Relaxed structures from a DFT study of N on O's site in amorphous Ga-Zn oxide (Ga:Zn = 5:1)

They can include metastable forms and reference structures, such as a clean host or a free molecule. Learned potentials proposed many of the starting structures, and made any amorphous part.

A periodic cell (Ga60NO101Zn12, charge -1), relaxed in HSE06:
174
Lattice="12.7802 0 0 0 12.7802 0 0 0 12.7802" pbc="T T T"
O 9.986 12.513 0.096
O 0.735 2.676 0.167
Ga 9.298 10.748 0.273
Ga 0.5 7.988 0.416
Ga 5.075 8.338 0.365
O 0.341 9.835 0.378
O 3.037 1.366 0.566
O 10.895 4.439 0.582
Zn 8.311 7.278 0.589
O 5.826 12.711 0.582
N 6.671 4.215 0.661
O 4.544 6.609 0.7
Ga 1.253 11.34 0.667
Ga 11.809 2.815 0.818
O 2.777 4.738 0.797
Ga 4.031 12.662 0.852
O 9.499 9.065 0.964
O 8.485 1.633 1.144
O 2.027 7.687 1.382
Zn 2.307 3.01 1.459
Ga 5.817 5.529 1.542
O 12.012 7.242 1.563
Ga 7.499 3.074 1.821
O 8.264 11.689 1.775
O 11.303 1.382 1.896
Ga 3.104 6.135 1.941
Ga 9.686 0.322 1.999
O 5.089 9.181 2.036
Ga 6.774 0.128 2.149
Ga 11.342 5.478 2.211
Ga 10.471 8.158 2.171
O 1.158 12.303 2.209
O 9.655 6.469 2.274
O 7.075 6.679 2.324
O 12.376 3.875 2.437
O 10.896 11.64 2.536
O 3.923 12.116 2.587
O 6.332 1.867 2.718
Ga 12.305 0.031 2.812
O 4.543 5.321 2.873
O 8.579 4.013 3.054
Ga 1.682 8.269 3.115
Ga 4.178 10.38 3.096
O 2.119 2.365 3.354
Zn 6.201 8.126 3.381
Zn 2.496 0.332 3.547
Ga 8.274 5.816 3.521
O 2.506 9.821 3.542
Zn 7.965 10.711 3.521
O 2.245 6.57 3.615
O 9.108 0.975 3.716
O 6.593 12.053 3.773
Ga 0.165 2.884 3.869
O 10.527 8.888 3.864
Zn 9.631 2.779 4.036
O 7.798 8.934 4.044
O 11.537 5.971 4.102
O 12.571 1.144 4.241
O 0.32 8.734 4.189
Ga 10.825 10.729 4.165
Ga 5.673 1.979 4.445
O 4.605 3.435 4.667
Ga 5 5.378 4.655
O 5.035 7.31 4.721
O 12.374 11.43 4.744
O 4.889 10.209 4.813
Ga 2.784 3.255 4.949
O 6.81 5.169 4.902
Ga 11.867 7.633 4.915
O 4.524 0.604 4.965
O 11.143 3.348 5.045
O 1.032 4.064 5.024
O 9.288 11.205 4.999
Zn 1.247 10.379 5.06
O 8.863 6.635 5.161
Ga 8.611 0.254 5.357
Ga 2.063 6.415 5.432
Ga 8.97 8.506 5.418
Ga 5.604 11.872 5.423
O 1.884 12.427 5.361
O 7.13 1.962 5.566
Ga 12.19 4.942 5.582
Ga 4.432 8.639 5.801
Ga 0.051 0.152 5.86
O 3.389 5.186 5.911
O 0.337 6.535 6.015
O 2.655 8.042 6.147
O 10.769 8.274 6.294
O 2.769 2.176 6.423
Ga 7.794 5.732 6.385
O 7.254 12.137 6.358
Ga 3.224 0.355 6.473
O 9.894 1.005 6.479
O 12.751 1.822 6.801
Ga 11.04 2.617 6.807
O 8.069 9.156 6.954
Ga 7.048 2.979 7.071
O 8.477 4.195 7.108
O 1.001 10.083 7.069
O 4.537 11.96 7.058
O 11.66 4.419 7.318
O 4.975 8.986 7.427
O 11.874 12.191 7.366
Ga 7.95 10.914 7.518
O 5.617 4.035 7.748
Ga 3.85 4.628 7.665
Ga 1.767 8.553 7.689
O 7.022 6.679 7.752
Ga 1.437 2.182 7.856
O 2.091 0.409 8.067
Ga 11.262 8.044 8.057
Ga 6.573 8.511 8.107
Ga 10.394 0.26 8.215
Ga 12.534 10.768 8.247
O 2.369 3.796 8.361
O 0.267 7.695 8.45
O 7.672 2.118 8.556
O 10.425 2.218 8.555
O 4.337 6.111 8.64
O 9.247 11.593 8.65
O 6.637 10.51 8.773
Ga 5.099 11.527 8.758
O 10.443 6.641 8.882
O 11.156 9.669 8.911
Ga 11.602 5.222 8.973
Zn 8.87 3.648 9.093
Ga 6.076 5.579 9.066
O 2.549 8.259 9.307
O 0.461 2.561 9.615
Ga 2.097 12.194 9.589
O 5.336 0.325 9.698
O 3.521 11.006 9.662
O 0.687 11.031 9.827
Ga 6.778 1.411 9.925
O 7.635 5.07 9.924
O 0.423 5.395 9.886
O 5.887 7.975 9.851
O 8.474 8.726 9.856
O 11.284 0.35 9.958
Ga 1.59 3.991 10.048
Ga 9.591 10.261 10.02
Ga 11.47 2.276 10.116
Zn 8.831 6.805 10.057
Ga 1.207 7.103 10.089
Ga 4.061 7.441 10.063
O 10.679 4.17 10.209
O 2.519 0.765 10.747
Zn 4.095 1.909 10.735
O 5.842 2.631 10.91
O 2.734 6.306 10.917
Ga 6.952 9.195 10.97
O 7.981 0.616 11.065
O 2.933 3.496 11.146
O 5.303 5.316 11.066
Zn 12.589 9.785 11.113
Ga 3.885 10.38 11.347
O 0.206 7.899 11.402
O 5.686 10.562 11.401
O 10.862 10.628 11.396
O 8.263 10.609 11.53
O 8.574 3.332 11.584
Ga 6.73 4.146 11.572
O 3.879 8.614 11.745
Ga 11.381 12.465 11.651
Zn 6.828 12.036 11.798
O 10.949 1.986 11.938
Ga 9.846 4.668 11.884
Ga 3.659 5.063 11.918
O 9.206 6.352 11.911
Ga 1.543 1.253 12.192
Ga 9.064 1.605 12.154
O 0.344 12.573 12.328
O 6.811 8.237 12.571
O 3.02 11.315 12.741
